Relaxed surfaces of Pb4S7 (C2)

Miller indices refer to the conventional cell with roughly a = 32.1 Å, b = 4.2 Å, c = 4.3 Å, beta = 98.5°. A slab's termination, or an adsorbate's site, needn't be the most stable one. Unless it was free, the lattice is the bulk crystal's, which may come from another functional.

A (100) slab (Pb4S7), relaxed in r2SCAN+rVV10:
11
Lattice="4.1692 0 0 0 4.297 0 0 0 27.2143" pbc="T T F"
Pb 0.103 1.525 7.225
S 2.193 3.472 7.447
S 0.115 1.328 9.881
Pb 2.164 3.673 10.114
S 0.044 2.788 12.841
S 1.307 1.343 13.607
S 0.044 4.195 14.374
Pb 2.164 3.31 17.1
S 0.115 1.358 17.333
S 2.193 3.511 19.767
Pb 0.103 1.161 19.99
